Relaxed surfaces of SiS (Pnma)

Miller indices refer to the conventional cell with roughly a = 10.4 Å, b = 3.3 Å, c = 4.8 Å. A slab's termination, or an adsorbate's site, needn't be the most stable one. Unless it was free, the lattice is the bulk crystal's, which may come from another functional.

A (210) slab (16 S and 16 Si atoms), relaxed in r2SCAN with the first 12 atoms held:
32
Lattice="4.709 0 0 0 12.2153 0 0 0 24.8107" pbc="T T F"
S 2.893 3.261 10.832
S 4.171 9.368 10.832
S 0.538 0.782 11.201
S 1.816 6.89 11.201
Si 4.405 2.672 12.415
Si 0.304 5.694 12.395
Si 2.659 8.78 12.415
Si 2.05 11.802 12.395
S 2.893 1.476 13.609
S 4.171 7.584 13.609
S 1.816 5.105 13.979
S 0.538 11.213 13.979
Si 3.385 1.141 7.692
Si 3.678 7.248 7.692
S 2.881 5.236 8.028
S 4.182 11.344 8.028
S 0.407 2.642 8.375
S 1.947 8.75 8.375
Si 4.314 4.54 9.519
Si 2.749 10.648 9.519
Si 1.91 1.61 9.628
Si 0.444 7.718 9.628
Si 4.265 0.648 15.183
Si 2.799 6.756 15.183
Si 0.395 3.826 15.292
Si 1.96 9.933 15.292
S 4.302 5.724 16.436
S 2.762 11.831 16.436
S 1.828 3.13 16.782
S 0.527 9.237 16.782
Si 1.031 1.118 17.119
Si 1.324 7.225 17.119

A (101) slab (12 S and 12 Si atoms), relaxed in r2SCAN with the first 8 atoms held:
24
Lattice="3.3018 0 0 0 11.304 0 0 0 26.1864" pbc="T T F"
S 2.476 1.24 11.141
S 2.476 7.34 12.12
Si 2.476 4.947 12.289
Si 2.476 10.853 12.842
Si 0.825 8.298 13.344
Si 0.825 2.899 13.897
S 0.825 0.507 14.067
S 0.825 6.607 15.045
S 2.476 9.545 7.349
Si 2.476 0.365 7.75
S 2.476 5.452 7.778
Si 0.825 6.366 8.877
Si 2.476 8.458 9.224
Si 0.825 0.368 9.723
S 0.825 9.556 10.395
S 0.825 4.83 10.709
S 2.476 3.016 15.477
S 2.476 9.594 15.792
Si 2.476 7.478 16.464
Si 0.825 10.693 16.962
Si 2.476 1.481 17.309
S 0.825 2.395 18.408
Si 0.825 7.482 18.437
S 0.825 9.606 18.838

A (101) slab (12 S and 12 Si atoms), relaxed in r2SCAN with the first 8 atoms held:
24
Lattice="3.3018 0 0 0 11.304 0 0 0 26.1864" pbc="T T F"
S 2.476 1.24 11.141
S 2.476 7.34 12.12
Si 2.476 4.947 12.289
Si 2.476 10.853 12.842
Si 0.825 8.298 13.344
Si 0.825 2.899 13.897
S 0.825 0.507 14.067
S 0.825 6.607 15.045
S 2.476 9.512 7.349
Si 2.476 0.307 7.84
S 2.476 5.456 7.78
Si 0.825 6.364 8.882
Si 2.476 8.452 9.234
Si 0.825 0.351 9.728
S 0.825 9.552 10.401
S 0.825 4.828 10.708
S 2.476 3.019 15.479
S 2.476 9.598 15.785
Si 2.476 7.496 16.458
Si 0.825 10.699 16.953
Si 2.476 1.482 17.304
Si 0.825 7.54 18.346
S 0.825 2.39 18.406
S 0.825 9.639 18.837

A (110) slab (16 S and 16 Si atoms), relaxed in r2SCAN:
32
Lattice="4.709 0 0 0 10.7939 0 0 0 25.7175" pbc="T T F"
S 4.399 3.238 6.826
Si 1.274 4.656 7.451
Si 3.823 10.092 7.523
S 2.093 0.918 7.822
S 2.958 8.234 8.316
Si 2.939 2.971 8.378
Si 0.532 0.287 9.29
S 0.447 5.587 9.388
Si 4.35 7.893 9.96
S 4.311 2.212 10.051
Si 1.993 4.879 10.822
S 1.858 10.612 11.006
S 2.839 6.964 11.522
Si 2.724 1.955 11.729
Si 0.348 9.74 12.511
S 0.495 4.676 12.562
S 4.214 1.068 13.155
Si 4.361 6.798 13.206
Si 1.985 3.789 13.988
S 1.87 9.574 14.196
S 2.851 5.926 14.711
Si 2.716 0.865 14.895
S 0.398 3.532 15.667
Si 0.359 8.645 15.758
S 4.262 0.157 16.329
Si 4.177 5.456 16.428
Si 1.77 2.773 17.34
S 1.751 8.304 17.402
S 2.616 4.826 17.896
Si 0.886 6.446 18.195
Si 3.435 1.088 18.267
S 0.31 2.506 18.891
